Relaxed surfaces of Ag3VS4 (P-43m)

Miller indices refer to the conventional cell with roughly a = 6.0 Å. A slab's termination, or an adsorbate's site, needn't be the most stable one. Unless it was free, the lattice is the bulk crystal's, which may come from another functional.

A (100) slab (18 Ag, 24 S and 6 V atoms), relaxed in r2SCAN+rVV10:
48
Lattice="8.3741 0 0 0 8.3741 0 0 0 32.3242" pbc="T T F"
Ag 4.187 0 7.475
S 1.696 4.187 8.854
S 6.678 4.187 8.854
S 2.309 0 8.967
S 6.065 0 8.967
Ag 2.116 2.165 10.213
Ag 6.258 2.165 10.213
V 0 4.187 10.228
Ag 2.116 6.209 10.213
Ag 6.258 6.209 10.213
V 4.187 0 10.263
S 4.187 1.822 11.524
S 0 2.347 11.526
S 0 6.028 11.526
S 4.187 6.552 11.524
Ag 4.187 0 13.204
Ag 0 4.187 13.192
S 2.358 0 14.87
S 6.016 0 14.87
S 1.824 4.187 14.868
S 6.55 4.187 14.868
V 4.187 0 16.166
Ag 2.096 2.096 16.162
Ag 6.279 2.096 16.162
V 0 4.187 16.159
Ag 2.096 6.279 16.162
Ag 6.279 6.279 16.162
S 4.187 1.824 17.457
S 0 2.358 17.454
S 0 6.016 17.454
S 4.187 6.55 17.457
Ag 4.187 0 19.132
Ag 0 4.187 19.12
S 2.347 0 20.799
S 6.028 0 20.799
S 1.822 4.187 20.8
S 6.552 4.187 20.8
V 4.187 0 22.096
Ag 2.165 2.116 22.112
Ag 6.209 2.116 22.112
V 0 4.187 22.061
Ag 2.165 6.258 22.112
Ag 6.209 6.258 22.112
S 0 2.309 23.358
S 0 6.065 23.358
S 4.187 1.696 23.47
S 4.187 6.678 23.47
Ag 0 4.187 24.85

A (111) slab (9 Ag, 12 S and 3 V atoms), relaxed in r2SCAN+rVV10 with the first 8 atoms held:
24
Lattice="8.3741 0 0 4.1871 7.2522 0 0 0 23.1068" pbc="T T F"
V 8.374 4.835 10.699
S 8.374 2.725 11.445
S 6.547 5.89 11.445
S 10.202 5.89 11.445
S 4.187 2.417 11.879
Ag 4.187 0 12.408
Ag 2.094 3.626 12.408
Ag 6.281 3.626 12.408
V 0 0 7.454
S 1.813 1.046 7.839
S 6.562 1.046 7.839
S 4.187 5.159 7.839
S 8.374 4.835 8.474
Ag 8.374 2.4 8.986
Ag 6.265 6.052 8.986
Ag 10.483 6.052 8.986
V 4.187 2.417 14.111
S 4.187 0.335 14.883
S 2.384 3.459 14.883
S 5.99 3.459 14.883
Ag 1.837 1.06 15.259
Ag 6.537 1.06 15.259
Ag 4.187 5.131 15.259
S 0 0 16.286

A (100) slab (24 Ag, 32 S and 8 V atoms), relaxed in r2SCAN+rVV10 with the first 22 atoms held:
64
Lattice="8.3741 0 0 0 8.3741 0 0 0 38.2456" pbc="T T F"
V 4.187 0 16.162
Ag 2.094 2.094 16.162
Ag 6.281 2.094 16.162
V 0 4.187 16.162
Ag 2.094 6.281 16.162
Ag 6.281 6.281 16.162
S 4.187 1.827 17.454
S 0 2.36 17.454
S 0 6.015 17.454
S 4.187 6.547 17.454
Ag 4.187 0 19.123
Ag 0 4.187 19.123
S 2.36 0 20.791
S 6.015 0 20.791
S 1.827 4.187 20.791
S 6.547 4.187 20.791
V 4.187 0 22.084
Ag 2.094 2.094 22.084
Ag 6.281 2.094 22.084
V 0 4.187 22.084
Ag 2.094 6.281 22.084
Ag 6.281 6.281 22.084
Ag 4.187 0 7.475
S 1.696 4.187 8.854
S 6.678 4.187 8.854
S 2.309 0 8.967
S 6.065 0 8.967
Ag 2.116 2.165 10.213
Ag 6.258 2.165 10.213
V 0 4.187 10.228
Ag 2.116 6.209 10.213
Ag 6.258 6.209 10.213
V 4.187 0 10.263
S 4.187 1.822 11.524
S 0 2.347 11.526
S 0 6.028 11.526
S 4.187 6.552 11.524
Ag 4.187 0 13.204
Ag 0 4.187 13.192
S 2.358 0 14.87
S 6.016 0 14.87
S 1.824 4.187 14.868
S 6.55 4.187 14.868
S 4.187 1.824 23.378
S 0 2.358 23.375
S 0 6.016 23.375
S 4.187 6.55 23.378
Ag 0 4.187 25.041
Ag 4.187 0 25.054
S 2.347 0 26.72
S 6.028 0 26.72
S 1.822 4.187 26.721
S 6.552 4.187 26.721
V 4.187 0 28.018
Ag 2.165 2.116 28.033
Ag 6.209 2.116 28.033
V 0 4.187 27.983
Ag 2.165 6.258 28.033
Ag 6.209 6.258 28.033
S 0 2.309 29.279
S 0 6.065 29.279
S 4.187 1.696 29.391
S 4.187 6.678 29.391
Ag 0 4.187 30.771
